Relaxed crystal structures

Co4GeB (Pnma), relaxed in r2SCAN:
{"group": "Pnma", "cell": {"a": 6.102, "b": 2.769, "c": 14.584}, "sites": [["Co", "4c", -0.0004, 0.25, 0.0645], ["Co", "4c", 0.3539, 0.25, 0.962], ["Co", "4c", 0.3775, 0.25, 0.144], ["Co", "4c", 0.4286, 0.25, 0.7062], ["Ge", "4c", 0.2501, 0.25, 0.3153], ["B", "4c", 0.2499, 0.25, 0.5587]]}

Rh4GeB (Pnma), relaxed in r2SCAN:
{"group": "Pnma", "cell": {"a": 6.55, "b": 2.811, "c": 16.453}, "sites": [["Rh", "4c", 0.0223, 0.25, 0.0702], ["Rh", "4c", 0.3406, 0.25, 0.9628], ["Rh", "4c", 0.3933, 0.25, 0.1461], ["Rh", "4c", 0.4305, 0.25, 0.716], ["Ge", "4c", 0.2602, 0.25, 0.3192], ["B", "4c", 0.2188, 0.25, 0.5589]]}

MgRh3Ge2 (Pnma), relaxed in r2SCAN:
{"group": "Pnma", "cell": {"a": 6.234, "b": 4.004, "c": 14.41}, "sites": [["Mg", "4c", 0.3245, 0.25, 0.4315], ["Rh", "4c", 0.4932, 0.25, 0.2211], ["Rh", "4c", 0.4758, 0.25, 0.9294], ["Rh", "4c", 0.4047, 0.25, 0.6357], ["Ge", "4c", 0.2807, 0.25, 0.0788], ["Ge", "4c", 0.7519, 0.25, 0.7101]]}

MgIr3Ge2 (Pnma), relaxed in r2SCAN:
{"group": "Pnma", "cell": {"a": 6.458, "b": 4.045, "c": 14.172}, "sites": [["Mg", "4c", 0.3384, 0.25, 0.4356], ["Ir", "4c", 0.5323, 0.25, 0.2179], ["Ir", "4c", 0.4758, 0.25, 0.9313], ["Ir", "4c", 0.3923, 0.25, 0.6387], ["Ge", "4c", 0.2875, 0.25, 0.0842], ["Ge", "4c", 0.7369, 0.25, 0.7028]]}

MgIr3GeSb (Pnma), no spin, relaxed in r2SCAN:
{"group": "Pnma", "cell": {"a": 6.956, "b": 4.276, "c": 13.698}, "sites": [["Mg", "4c", 0.1442, 0.25, 0.0594], ["Ir", "4c", 0.025, 0.25, 0.5694], ["Ir", "4c", 0.108, 0.25, 0.856], ["Ir", "4c", 0.3966, 0.25, 0.2143], ["Ge", "4c", 0.2777, 0.25, 0.6924], ["Sb", "4c", 0.1996, 0.25, 0.3999]]}

MgIr2PtGe2 (Pnma), relaxed in r2SCAN:
{"group": "Pnma", "cell": {"a": 6.686, "b": 4.092, "c": 13.909}, "sites": [["Mg", "4c", 0.3539, 0.25, 0.4408], ["Ir", "4c", 0.5703, 0.25, 0.2098], ["Pt", "4c", 0.4711, 0.25, 0.9338], ["Ir", "4c", 0.3833, 0.25, 0.6416], ["Ge", "4c", 0.2861, 0.25, 0.094], ["Ge", "4c", 0.7186, 0.25, 0.6996]]}

MgIr2PtGaGe (Pnma), relaxed in r2SCAN:
{"group": "Pnma", "cell": {"a": 6.645, "b": 4.093, "c": 13.599}, "sites": [["Mg", "4c", 0.3315, 0.25, 0.4292], ["Ir", "4c", 0.5238, 0.25, 0.2243], ["Pt", "4c", 0.4765, 0.25, 0.9287], ["Ir", "4c", 0.3995, 0.25, 0.6292], ["Ge", "4c", 0.276, 0.25, 0.0881], ["Ga", "4c", 0.7244, 0.25, 0.7133]]}

LiIr3Ge2 (Pnma), relaxed in r2SCAN:
{"group": "Pnma", "cell": {"a": 6.234, "b": 3.901, "c": 14.879}, "sites": [["Li", "4c", 0.3347, 0.25, 0.4337], ["Ir", "4c", 0.4958, 0.25, 0.2117], ["Ir", "4c", 0.4764, 0.25, 0.9343], ["Ir", "4c", 0.3493, 0.25, 0.6595], ["Ge", "4c", 0.2637, 0.25, 0.0726], ["Ge", "4c", 0.7272, 0.25, 0.688]]}

MgRh2IrGaGe (Pnma), relaxed in r2SCAN:
{"group": "Pnma", "cell": {"a": 6.062, "b": 4.272, "c": 12.879}, "sites": [["Mg", "4c", 0.2576, 0.25, 0.4143], ["Rh", "4c", 0.4926, 0.25, 0.2451], ["Ir", "4c", 0.5091, 0.25, 0.9157], ["Rh", "4c", 0.4878, 0.25, 0.5887], ["Ge", "4c", 0.2508, 0.25, 0.0776], ["Ga", "4c", 0.7531, 0.25, 0.7432]]}

MgRh2IrGe2 (Pnma), relaxed in r2SCAN:
{"group": "Pnma", "cell": {"a": 6.308, "b": 4.003, "c": 14.36}, "sites": [["Mg", "4c", 0.3246, 0.25, 0.4305], ["Rh", "4c", 0.4915, 0.25, 0.2208], ["Ir", "4c", 0.4781, 0.25, 0.9295], ["Rh", "4c", 0.4039, 0.25, 0.6373], ["Ge", "4c", 0.2769, 0.25, 0.0786], ["Ge", "4c", 0.7516, 0.25, 0.7086]]}

MgRh2IrSnGe (Pnma), relaxed in r2SCAN:
{"group": "Pnma", "cell": {"a": 6.711, "b": 4.006, "c": 14.676}, "sites": [["Mg", "4c", 0.3535, 0.25, 0.4417], ["Rh", "4c", 0.506, 0.25, 0.2191], ["Rh", "4c", 0.4805, 0.25, 0.933], ["Ir", "4c", 0.3804, 0.25, 0.629], ["Ge", "4c", 0.299, 0.25, 0.0809], ["Sn", "4c", 0.7304, 0.25, 0.7053]]}

MgRuRhIrGeSi (Pnma), relaxed in r2SCAN:
{"group": "Pnma", "cell": {"a": 5.963, "b": 4.143, "c": 13.945}, "sites": [["Mg", "4c", 0.3111, 0.25, 0.4274], ["Ru", "4c", 0.5012, 0.25, 0.2313], ["Rh", "4c", 0.4715, 0.25, 0.9246], ["Ir", "4c", 0.4254, 0.25, 0.6278], ["Ge", "4c", 0.2791, 0.25, 0.0834], ["Si", "4c", 0.758, 0.25, 0.7194]]}

MgRuRhIrGeSi (Pnma), relaxed in r2SCAN:
{"group": "Pnma", "cell": {"a": 5.98, "b": 4.217, "c": 13.005}, "sites": [["Mg", "4c", 0.2297, 0.25, 0.4176], ["Ru", "4c", 0.517, 0.25, 0.2599], ["Rh", "4c", 0.5283, 0.25, 0.8941], ["Ir", "4c", 0.504, 0.25, 0.5843], ["Ge", "4c", 0.244, 0.25, 0.0782], ["Si", "4c", 0.7446, 0.25, 0.7382]]}

MgRhIr2AlGe (Pnma), relaxed in r2SCAN:
{"group": "Pnma", "cell": {"a": 6.039, "b": 4.262, "c": 12.878}, "sites": [["Mg", "4c", 0.2574, 0.25, 0.4164], ["Ir", "4c", 0.5, 0.25, 0.2477], ["Ir", "4c", 0.5068, 0.25, 0.9147], ["Rh", "4c", 0.4896, 0.25, 0.5893], ["Ge", "4c", 0.2498, 0.25, 0.0805], ["Al", "4c", 0.7498, 0.25, 0.7449]]}
